Relaxed structures from a DFT study of interstitial O near the interface of SiO2 on Si3N4

They can include metastable forms and reference structures, such as a clean host or a free molecule. Learned potentials proposed many of the starting structures, and made any amorphous part.

A periodic cell (H11N81O76Si97), relaxed in r2SCAN:
265
Lattice="11.3 0 0 0 11.3 0 0.0291 0.0511 25.4063" pbc="T T T"
O 6.293 10.157 0.141
Si 6.865 8.636 0.242
N 1.781 6.474 0.334
Si 3.202 9.753 0.312
O 10.494 10.594 0.311
O 8.921 5.959 0.409
N 10.708 7.867 0.409
Si 9.611 2.247 0.677
O 4.945 5.96 0.841
N 4.177 8.389 0.813
O 11.083 2.919 0.887
N 1.661 9.276 0.87
Si 1.153 1.995 1.055
Si 6.068 4.832 1.138
N 3.765 11.164 1.096
N 8.301 3.108 1.298
Si 3.451 3.828 1.338
Si 5.5 10.928 1.284
Si 9.99 6.638 1.414
N 6.251 1.061 1.616
O 2.54 2.535 1.696
N 9.243 0.866 1.828
N 5.056 3.531 1.765
N 6.625 7.979 1.829
Si 10.6 11.125 1.879
N 11.178 5.509 1.986
Si 1.503 6.136 1.954
Si 7.763 1.608 2.079
N 0.66 0.876 2.218
N 2.684 4.965 2.335
Si 5.024 8.428 2.372
N 7.085 5.296 2.462
Si 1.29 9.195 2.568
Si 5.505 2.166 2.739
Si 8.023 3.904 2.806
N 10.966 9.768 2.846
N 5.201 10.066 2.802
N 9.145 7.128 2.91
Si 3.749 11.024 2.889
Si 7.39 6.944 2.961
H 10.254 9.052 2.954
N 1.46 7.545 3.067
N 7.064 2.557 3.418
Si 10.966 4.618 3.446
H 3.625 6.885 3.461
N 2.373 10.182 3.504
N 4.297 1.266 3.64
N 0.861 3.427 3.741
N 9.48 3.85 3.736
N 4.4 7.491 3.684
Si 0.693 1.695 3.828
Si 2.365 4.245 3.852
H 9.706 1.858 4.089
N 10.45 1.278 4.443
Si 9.654 6.721 4.541
N 11.157 5.994 4.635
N 6.824 7.394 4.59
N 2.414 5.674 4.731
Si 1.336 6.922 4.718
N 1.944 1.14 4.902
N 3.419 3.523 4.991
Si 3.51 1.86 5.105
N 8.434 5.554 5.119
Si 1.884 10.711 5.09
H 7.417 2.455 5.205
Si 5.238 7.211 5.157
Si 9.027 4.019 5.457
N 0.319 10.397 5.662
Si 10.274 0.3 5.772
Si 7.783 6.846 5.929
N 9.269 7.772 5.858
N 8.071 2.7 5.959
Si 3.306 4.988 5.957
N 4.867 5.663 6.015
N 1.841 7.701 6.208
N 3.071 10.137 6.223
N 8.914 10.671 6.265
H 10.854 4.994 6.371
H 5.558 10.671 6.384
N 5.058 8.274 6.555
N 4.178 1.525 6.671
N 10.174 4.298 6.654
Si 3.346 8.519 6.792
Si 9.293 9.078 6.899
Si 4.29 11.12 6.946
N 10.735 0.847 7.301
N 2.273 5.166 7.366
Si 5.792 5.265 7.428
N 7.001 6.55 7.403
Si 0.358 10.633 7.368
Si 7.472 2.482 7.547
N 6.066 3.538 7.637
Si 1.819 6.789 7.736
N 7.692 9.156 7.747
Si 7.98 10.892 7.739
N 6.798 0.862 7.904
Si 6.324 8.133 7.853
N 10.76 9.283 7.95
N 1.635 0.201 8.134
Si 4.678 2.542 8.068
Si 10.252 3.789 8.245
N 0.586 3.151 8.268
N 3.159 7.682 8.318
Si 0.533 1.487 8.399
N 8.927 2.708 8.509
Si 1.958 4.056 8.623
N 4.225 10.83 8.675
N 4.896 5.533 8.844
N 3.265 3.077 8.856
N 0.578 6.943 8.941
Si 5.667 0.361 9.221
N 8.88 11.164 9.178
Si 0.241 8.601 9.298
Si 4.292 7.009 9.434
Si 2.605 10.958 9.418
N 5.61 8.142 9.46
Si 9.408 1.458 9.593
N 10.221 4.846 9.596
H 5.265 4.974 9.605
N 5.104 1.851 9.688
N 1.702 9.54 9.858
N 11.095 1.258 9.964
H 9.37 4.824 10.138
N 1.711 4.82 10.162
Si 0.247 5.73 10.207
N 6.468 10.639 10.286
Si 3.578 2.293 10.392
N 2.427 0.987 10.654
Si 8.055 11.165 10.666
Si 5.859 9.136 10.836
N 10.912 8.685 10.89
N 8.44 1.564 10.991
N 3.863 6.496 11.028
H 8.802 7.05 11.041
Si 2.933 5.021 11.343
Si 0.668 0.849 11.36
Si 1.188 9.204 11.459
N 3.721 3.491 11.662
N 11.17 6.246 11.842
Si 9.981 7.542 11.767
O 7.03 8.722 11.922
N 4.457 9.19 11.903
N 8.713 10.721 12.21
Si 3.771 7.643 12.309
N 0.98 10.669 12.272
N 2.042 8.001 12.39
Si 9.105 1.128 12.486
N 10.792 1.56 12.583
O 2.237 5.401 12.778
O 5.691 4.771 12.865
Si 1.16 6.606 12.934
Si 7.439 9.921 12.988
N 6.103 11.058 13.021
Si 4.636 3.544 13.16
N 9.633 8.175 13.318
Si 4.613 10.263 13.306
O 5.532 2.261 13.487
H 10.197 8.999 13.503
O 3.279 11.173 13.527
O 8.114 1.574 13.715
N 4.678 7.056 13.735
Si 1.723 10.746 13.801
Si 6.556 1.131 13.944
Si 6.042 5.975 13.89
O 7.491 6.76 13.902
O 1.359 2.934 13.977
Si 0.161 1.864 14.097
O 3.724 3.712 14.523
O 0.853 6.89 14.514
Si 8.437 7.962 14.522
O 0.869 0.506 14.645
N 7.574 9.45 14.642
O 1.607 9.412 14.669
N 4.847 9.553 14.885
O 10.394 2.335 15.197
Si 2.342 3.25 15.239
Si 4.541 7.918 15.231
O 6.194 5.16 15.299
O 6.388 0.54 15.462
Si 1.572 8.015 15.459
Si 6.285 10.195 15.623
O 3.085 7.596 15.839
O 9.15 7.811 15.958
O 1.609 4.441 16.098
O 2.44 1.886 16.169
O 5.686 7.418 16.296
O 10.518 5.783 16.71
Si 6.371 5.98 16.682
Si 10.372 2.102 16.798
O 0.846 8.249 16.874
Si 0.394 4.76 17.138
O 0.102 0.943 17.226
O 8.853 1.789 17.174
Si 9.347 6.792 17.193
O 6.15 9.966 17.233
Si 1.714 0.902 17.308
O 7.878 6.082 17.273
O 10.931 3.408 17.537
O 2.003 10.581 17.463
O 5.517 5.188 17.761
Si 1.228 9.273 18.09
O 4.71 2.837 18.323
O 1.169 5.406 18.448
O 6.937 0.708 18.601
Si 8.026 1.86 18.551
O 9.69 7.534 18.604
Si 5.882 10.814 18.597
O 2.283 1.605 18.655
O 7.286 3.296 18.656
Si 5.808 3.954 18.745
O 11.096 9.735 18.703
O 4.439 0.231 18.76
Si 3.836 1.702 19.08
O 2.063 8.427 19.225
O 11.252 5.302 19.308
Si 9.998 8.855 19.512
O 9.07 1.54 19.736
O 8.574 9.568 19.771
O 6.059 9.884 19.921
O 5.688 4.629 20.199
O 3.831 6.609 20.199
Si 2.513 7.516 20.51
O 3.856 2.213 20.61
O 1.69 3.87 20.757
Si 0.619 5.083 20.799
Si 7.386 9.836 20.855
O 10.635 8.756 21.021
Si 4.793 5.636 21.087
O 1.364 6.5 21.098
Si 8.973 1.002 21.259
Si 3.034 3.295 21.474
O 7.679 11.32 21.496
O 10.25 0.075 21.603
O 10.584 4.673 21.642
O 2.932 8.522 21.725
O 3.889 4.592 21.949
O 5.76 6.531 21.999
O 7.271 8.688 22.002
O 8.932 2.4 22.09
Si 10.849 9.964 22.117
O 1.121 10.285 22.364
Si 9.974 3.522 22.64
O 2.6 2.45 22.759
Si 6.799 7.387 22.882
Si 2.202 9.241 22.964
O 11.232 2.636 23.111
O 8.058 6.43 23.291
O 10.132 9.457 23.474
Si 1.395 2.906 23.702
O 1.441 4.594 23.756
O 1.291 8.165 23.781
O 9.236 4.232 23.891
O 3.671 6.541 24.01
O 3.22 9.868 24.069
N 6.103 7.784 24.402
Si 8.257 5.358 24.508
Si 2.533 5.496 24.579
H 9.48 1.765 24.736
O 1.563 1.844 24.916
O 6.837 4.781 25.071
Si 4.685 7.179 25.144
Si 9.954 9.275 25.066
O 3.351 4.232 25.191
O 8.432 8.902 25.327
Si 1.069 7.998 25.369

A periodic cell (H11N81O76Si97, charge +1, net moment 1 μB), relaxed in r2SCAN:
265
Lattice="11.3 0 0 0 11.3 0 0.0291 0.0511 25.4063" pbc="T T T"
O 6.304 10.11 0.132
Si 6.873 8.59 0.234
N 1.8 6.436 0.325
Si 3.214 9.703 0.294
O 10.504 10.56 0.321
O 8.993 5.867 0.399
N 10.723 7.839 0.439
Si 9.651 2.216 0.666
O 4.984 5.909 0.805
N 4.19 8.338 0.81
O 11.092 2.924 0.935
N 1.675 9.242 0.866
Si 1.16 1.987 1.065
Si 6.108 4.781 1.079
N 3.774 11.118 1.083
N 8.308 3.055 1.246
Si 3.48 3.799 1.323
Si 5.504 10.882 1.268
Si 10.023 6.589 1.408
N 6.258 1.013 1.598
O 2.555 2.516 1.695
N 5.089 3.49 1.731
N 9.273 0.842 1.845
N 6.639 7.941 1.837
Si 1.549 6.115 1.948
Si 10.63 11.092 1.874
Si 7.771 1.559 2.038
N 11.223 5.496 1.998
N 0.666 0.867 2.234
N 2.731 4.944 2.332
N 7.112 5.248 2.428
Si 5.034 8.389 2.366
Si 1.315 9.173 2.564
Si 5.523 2.129 2.717
Si 8.041 3.852 2.741
N 5.21 10.028 2.796
Si 7.409 6.888 2.932
N 9.16 7.06 2.929
H 10.279 9.022 2.921
N 10.988 9.746 2.86
Si 3.762 10.996 2.881
N 1.5 7.525 3.059
N 7.095 2.515 3.384
Si 10.992 4.619 3.444
H 3.693 6.812 3.47
N 2.385 10.167 3.509
N 4.314 1.243 3.635
N 9.477 3.877 3.699
N 4.443 7.452 3.695
H 9.689 1.52 3.845
Si 0.703 1.697 3.835
N 0.879 3.429 3.754
Si 2.395 4.233 3.846
N 10.453 1.326 4.472
Si 9.703 6.741 4.562
N 6.879 7.232 4.605
N 2.446 5.664 4.724
N 11.191 5.996 4.651
Si 1.381 6.921 4.708
N 1.953 1.139 4.905
N 3.441 3.513 4.993
Si 3.527 1.849 5.103
Si 1.895 10.709 5.09
H 7.393 2.385 5.188
Si 5.264 7.156 5.172
N 8.554 5.519 5.29
Si 9.043 3.889 5.39
N 0.331 10.4 5.673
Si 10.283 0.303 5.772
N 8.036 2.656 5.945
N 9.282 7.791 5.87
Si 3.316 4.975 5.962
N 4.878 5.646 6.045
Si 7.826 6.841 5.999
N 1.874 7.714 6.186
N 3.087 10.152 6.23
H 10.925 4.893 6.253
N 8.915 10.689 6.275
H 5.559 10.666 6.444
N 5.098 8.265 6.534
N 10.215 4.236 6.579
N 4.182 1.535 6.682
Si 3.378 8.531 6.771
Si 9.31 9.107 6.917
Si 4.287 11.137 6.981
N 10.746 0.873 7.287
N 2.273 5.189 7.359
N 7.011 6.555 7.445
Si 0.375 10.659 7.374
Si 7.447 2.483 7.549
Si 5.792 5.27 7.469
N 6.058 3.547 7.654
Si 1.836 6.822 7.724
N 7.712 9.169 7.764
Si 7.984 10.912 7.764
N 6.791 0.876 7.925
Si 6.34 8.15 7.876
N 10.767 9.318 7.957
N 1.636 0.24 8.15
Si 4.659 2.556 8.085
N 0.555 3.199 8.224
Si 10.225 3.824 8.238
N 3.183 7.711 8.302
Si 0.523 1.519 8.393
N 8.914 2.744 8.483
Si 1.948 4.093 8.618
N 4.213 10.86 8.708
N 3.239 3.094 8.863
N 4.894 5.554 8.875
N 0.594 6.989 8.924
N 8.888 11.207 9.195
Si 5.656 0.39 9.252
Si 0.248 8.64 9.308
Si 4.293 7.043 9.448
N 10.186 4.929 9.527
N 5.621 8.168 9.473
Si 2.593 10.998 9.45
Si 9.397 1.511 9.596
H 5.256 5.003 9.646
N 5.085 1.884 9.708
N 1.695 9.577 9.877
N 11.088 1.344 9.958
N 1.672 4.84 10.147
H 9.326 4.936 10.059
Si 0.228 5.782 10.176
N 6.478 10.672 10.297
Si 3.558 2.33 10.42
N 2.406 1.031 10.678
Si 8.056 11.222 10.691
N 10.884 8.729 10.881
Si 5.874 9.166 10.858
N 8.427 1.633 10.98
N 3.818 6.538 11.024
H 8.763 7.104 11.019
Si 2.896 5.06 11.336
Si 0.633 0.927 11.382
Si 1.146 9.269 11.478
N 3.667 3.53 11.69
N 11.133 6.291 11.795
Si 9.941 7.588 11.753
O 7.058 8.794 11.94
N 4.471 9.2 11.905
N 8.709 10.822 12.247
Si 3.737 7.678 12.319
N 0.896 10.74 12.269
N 2.008 8.07 12.415
Si 9.066 1.245 12.507
N 10.772 1.692 12.589
O 2.185 5.462 12.746
O 5.643 4.793 12.894
Si 1.106 6.656 12.907
Si 7.444 9.997 13.017
N 6.077 11.118 13.034
Si 4.536 3.622 13.233
N 9.607 8.193 13.316
Si 4.617 10.259 13.323
H 10.212 8.978 13.541
O 3.224 11.053 13.532
O 5.356 2.3 13.64
O 8.006 1.714 13.672
N 4.622 7.081 13.748
Si 1.643 10.797 13.805
Si 5.995 6.013 13.908
O 7.435 6.81 13.902
Si 6.478 1.201 13.974
Si 0.13 2.04 14.111
O 1.09 3.336 14.175
O 1.057 0.781 14.546
O 3.571 3.963 14.53
O 0.745 6.9 14.472
Si 8.416 7.98 14.529
O 1.214 9.498 14.655
N 7.601 9.497 14.657
N 4.892 9.566 14.89
O 10.273 2.193 15.209
Si 4.466 7.964 15.236
Si 2.2 3.603 15.346
O 6.155 5.207 15.316
Si 1.402 8.075 15.4
O 6.392 0.567 15.483
Si 6.311 10.221 15.639
O 2.947 7.775 15.715
O 9.112 7.767 15.969
O 2.422 2.23 16.185
O 1.532 4.665 16.422
O 5.49 7.395 16.378
Si 6.247 5.989 16.727
O 2.424 10.911 16.74
Si 10.35 1.968 16.805
O 10.386 5.736 16.891
O 0.72 8.15 16.857
O 0.208 0.906 17.183
Si 1.814 1.101 17.182
O 8.871 1.537 17.215
O 6.226 9.94 17.237
O 7.733 6.167 17.347
Si 9.231 6.795 17.257
Si 0.23 4.739 17.437
O 10.807 3.309 17.55
O 5.45 5.09 17.767
O 2.392 10.063 17.932
Si 1.187 8.96 18.182
O 4.748 2.743 18.384
O 2.337 1.542 18.641
Si 8.039 1.77 18.569
O 7.332 3.232 18.563
Si 5.902 10.736 18.619
O 6.926 0.653 18.711
Si 5.848 3.871 18.737
O 9.617 7.485 18.685
O 11.118 9.617 18.75
O 4.464 0.132 18.762
O 0.585 5.146 18.958
Si 3.882 1.589 19.113
O 1.913 8.009 19.267
Si 9.972 8.807 19.568
O 9.076 1.506 19.773
O 8.585 9.584 19.801
O 6.062 9.785 19.93
O 5.791 4.543 20.203
O 3.834 6.427 20.273
Si 0.722 4.86 20.548
Si 2.479 7.27 20.591
O 3.925 2.016 20.668
O 1.819 3.678 20.705
Si 7.377 9.799 20.874
Si 4.864 5.492 21.122
O 10.606 8.686 21.072
O 1.338 6.247 21.151
Si 8.956 0.943 21.284
O 10.623 4.425 21.303
Si 3.123 3.134 21.501
O 7.654 11.276 21.532
O 10.236 11.318 21.628
O 2.874 8.37 21.727
O 4 4.416 21.983
O 5.808 6.428 22.025
O 7.274 8.642 22.009
O 8.919 2.332 22.125
Si 10.845 9.914 22.135
O 1.126 10.221 22.357
Si 10.021 3.467 22.501
O 2.643 2.357 22.812
Si 6.822 7.339 22.879
Si 2.189 9.158 22.949
O 11.265 2.595 23.037
O 8.118 6.447 23.302
O 10.133 9.419 23.5
Si 1.402 2.854 23.682
O 9.342 4.27 23.746
O 1.447 4.537 23.755
O 1.263 8.111 23.784
O 3.676 6.498 23.991
O 3.225 9.779 24.051
N 6.116 7.741 24.396
Si 8.337 5.321 24.455
Si 2.536 5.45 24.558
H 9.566 1.732 24.723
O 1.514 1.809 24.925
O 6.91 4.743 25.028
Si 4.695 7.134 25.121
Si 9.962 9.235 25.083
O 3.367 4.199 25.182
Si 1.076 7.957 25.372
O 8.448 8.852 25.371

A periodic cell (H11N81O76Si97, charge -1, net moment 1 μB), relaxed in r2SCAN:
265
Lattice="11.3 0 0 0 11.3 0 0.0291 0.0511 25.4063" pbc="T T T"
Si 6.851 8.643 0.227
O 6.286 10.168 0.168
O 8.893 5.997 0.341
N 1.772 6.494 0.349
O 10.463 10.594 0.34
N 10.708 7.873 0.406
Si 3.186 9.789 0.383
Si 9.61 2.261 0.706
N 4.153 8.407 0.848
O 4.94 5.975 0.864
N 1.644 9.297 0.91
O 11.071 2.939 0.952
Si 1.136 2.001 1.078
Si 6.056 4.835 1.143
N 3.766 11.187 1.161
N 8.292 3.118 1.312
Si 3.438 3.836 1.347
Si 5.502 10.935 1.321
Si 9.97 6.631 1.379
N 6.247 1.07 1.642
O 2.533 2.538 1.699
N 5.042 3.541 1.784
N 6.622 7.988 1.824
N 9.237 0.878 1.858
Si 10.589 11.128 1.903
N 11.159 5.512 1.978
Si 1.483 6.147 1.962
Si 7.758 1.622 2.1
N 0.655 0.874 2.24
N 2.662 4.971 2.344
Si 5.026 8.434 2.389
N 7.082 5.304 2.46
Si 1.278 9.202 2.602
Si 5.497 2.179 2.759
Si 8.017 3.917 2.819
N 5.212 10.066 2.839
N 9.139 7.125 2.89
N 10.952 9.773 2.875
Si 3.758 11.027 2.936
Si 7.386 6.951 2.953
H 10.244 9.051 2.968
N 1.451 7.549 3.086
N 7.056 2.575 3.436
Si 10.962 4.615 3.439
H 3.624 6.888 3.47
N 2.375 10.182 3.533
N 4.302 1.271 3.67
N 9.48 3.847 3.739
N 4.402 7.489 3.695
Si 0.695 1.695 3.847
N 0.859 3.428 3.753
Si 2.36 4.25 3.866
H 9.707 1.855 4.106
N 10.454 1.283 4.466
Si 9.655 6.72 4.523
N 11.157 5.991 4.628
N 6.827 7.398 4.586
N 2.418 5.678 4.744
Si 1.336 6.921 4.735
N 1.946 1.142 4.923
N 3.417 3.526 5.003
Si 3.511 1.865 5.128
N 8.435 5.554 5.109
Si 1.89 10.712 5.116
H 7.425 2.462 5.212
Si 5.244 7.208 5.164
Si 9.036 4.023 5.464
N 0.324 10.392 5.675
Si 10.283 0.296 5.787
N 9.277 7.773 5.842
Si 7.791 6.847 5.922
N 8.084 2.701 5.964
Si 3.313 4.99 5.968
N 4.879 5.656 6.016
N 1.846 7.699 6.226
N 3.086 10.132 6.233
N 8.922 10.667 6.269
H 10.846 5.019 6.386
H 5.57 10.669 6.38
N 5.067 8.267 6.562
N 4.19 1.521 6.682
N 10.172 4.316 6.668
Si 3.357 8.514 6.809
Si 9.302 9.072 6.895
Si 4.306 11.115 6.954
N 10.744 0.84 7.316
N 2.285 5.165 7.374
Si 5.808 5.256 7.429
N 7.015 6.543 7.396
Si 0.361 10.623 7.384
Si 7.49 2.474 7.554
N 6.082 3.53 7.64
N 7.703 9.145 7.741
Si 7.991 10.881 7.748
Si 1.83 6.784 7.754
N 6.813 0.855 7.907
Si 6.337 8.122 7.859
N 10.761 9.27 7.952
N 1.653 0.193 8.124
Si 4.693 2.536 8.078
N 0.601 3.147 8.259
Si 10.266 3.785 8.253
N 3.177 7.671 8.333
Si 0.556 1.482 8.403
N 8.948 2.696 8.507
Si 1.971 4.053 8.63
N 4.241 10.819 8.679
N 4.915 5.525 8.844
N 3.28 3.074 8.859
N 0.58 6.934 8.946
Si 5.684 0.35 9.23
N 8.899 11.146 9.177
Si 0.239 8.591 9.306
Si 2.614 10.948 9.417
Si 4.315 6.997 9.451
N 5.635 8.128 9.465
Si 9.439 1.438 9.583
N 10.233 4.839 9.606
H 5.277 4.958 9.604
N 5.118 1.842 9.69
N 1.7 9.533 9.844
N 11.122 1.243 9.96
N 1.727 4.821 10.161
H 9.409 4.761 10.183
Si 0.259 5.724 10.221
N 6.497 10.627 10.282
Si 3.59 2.282 10.396
N 2.443 0.978 10.641
Si 8.083 11.161 10.676
Si 5.898 9.12 10.847
N 10.918 8.673 10.9
N 8.482 1.558 10.979
N 3.902 6.471 11.042
H 8.82 7.028 11.05
Si 2.95 5.007 11.35
Si 0.689 0.838 11.369
Si 1.204 9.188 11.456
N 3.714 3.471 11.662
Si 9.99 7.524 11.786
N 11.182 6.232 11.855
O 7.086 8.717 11.913
N 4.5 9.158 11.908
N 8.758 10.725 12.215
Si 3.791 7.624 12.325
N 2.059 7.965 12.338
N 1.033 10.656 12.261
Si 9.143 1.141 12.487
N 10.847 1.545 12.584
O 2.248 5.378 12.778
O 5.641 4.75 12.919
Si 1.184 6.593 12.941
Si 7.494 9.91 12.996
N 6.154 11.038 13
Si 4.588 3.509 13.195
N 9.625 8.14 13.338
Si 4.67 10.248 13.298
O 3.37 11.207 13.449
O 5.498 2.224 13.459
O 8.087 1.629 13.635
H 10.223 8.931 13.564
N 4.655 7.05 13.776
Si 1.833 10.752 13.766
Si 6.564 1.133 13.908
Si 6.01 5.951 13.942
O 7.462 6.744 13.934
Si 0.143 1.785 14.16
O 1.168 3.021 14.239
O 3.651 3.633 14.515
O 0.914 6.913 14.514
O 1.009 0.493 14.633
Si 8.429 7.937 14.555
O 1.812 9.384 14.574
N 7.599 9.446 14.648
N 4.88 9.558 14.885
O 10.189 1.809 15.146
Si 4.556 7.931 15.274
O 6.428 0.55 15.431
Si 2.31 3.277 15.396
O 6.165 5.141 15.35
Si 1.618 8.051 15.461
Si 6.314 10.211 15.622
O 3.112 7.642 15.934
O 9.139 7.816 15.988
O 2.477 1.863 16.244
O 5.743 7.429 16.3
O 1.881 4.453 16.385
O 10.907 3.718 16.647
Si 10.337 2.265 16.7
Si 6.425 5.985 16.711
O 0.756 8.479 16.735
O 10.749 6.056 16.947
O 7.957 6.031 17.238
Si 9.402 6.819 17.244
O 6.165 10.012 17.232
O 8.862 2.075 17.299
Si 1.682 1.037 17.428
O 0.088 1.252 17.418
Si 0.575 4.911 17.407
O 1.899 10.71 17.55
O 5.59 5.264 17.847
Si 1.107 9.374 18.046
O 1.716 6.032 18.099
O 4.705 2.936 18.394
O 6.987 0.758 18.572
Si 5.902 10.889 18.583
O 4.47 0.323 18.738
Si 8.038 1.956 18.653
O 9.573 7.557 18.699
O 10.967 9.796 18.677
O 2.308 1.695 18.771
O 7.256 3.35 18.902
Si 5.796 4.039 18.86
O 0.061 4.346 18.916
Si 3.867 1.773 19.141
O 1.899 8.431 19.132
Si 2.059 6.81 19.438
Si 9.931 8.893 19.534
O 9.047 1.55 19.842
O 8.529 9.632 19.822
O 6.023 9.949 19.908
O 3.567 6.517 20.041
O 5.586 4.733 20.291
Si 0.433 4.694 20.427
O 1 6.229 20.574
O 3.929 2.229 20.699
O 1.628 3.665 20.824
Si 7.316 9.858 20.872
Si 4.564 5.73 21.048
O 10.602 8.767 21.022
Si 8.918 0.967 21.338
O 10.431 4.434 21.399
Si 3.014 3.271 21.53
O 7.616 11.307 21.575
O 10.218 0.064 21.668
O 3.242 8.79 21.849
O 5.488 6.71 21.947
O 3.736 4.665 21.968
O 7.19 8.694 22
Si 10.852 9.951 22.107
O 8.839 2.309 22.242
O 1.148 10.265 22.285
Si 9.915 3.472 22.596
Si 6.644 7.401 22.836
O 2.629 2.459 22.86
Si 2.253 9.355 23.021
O 11.201 2.646 23.115
O 7.869 6.379 23.21
O 10.196 9.444 23.494
Si 1.357 2.911 23.717
O 9.233 4.296 23.821
O 1.388 4.591 23.827
O 1.366 8.233 23.807
O 3.643 6.557 24.04
O 3.2 10.015 24.162
Si 8.203 5.367 24.45
N 6.047 7.808 24.405
Si 2.508 5.499 24.59
H 9.5 1.791 24.76
O 1.493 1.835 24.935
O 6.817 4.763 25.078
Si 9.947 9.276 25.071
O 3.354 4.252 25.205
Si 4.651 7.194 25.173
O 8.415 8.902 25.285
Si 1.076 8.024 25.381
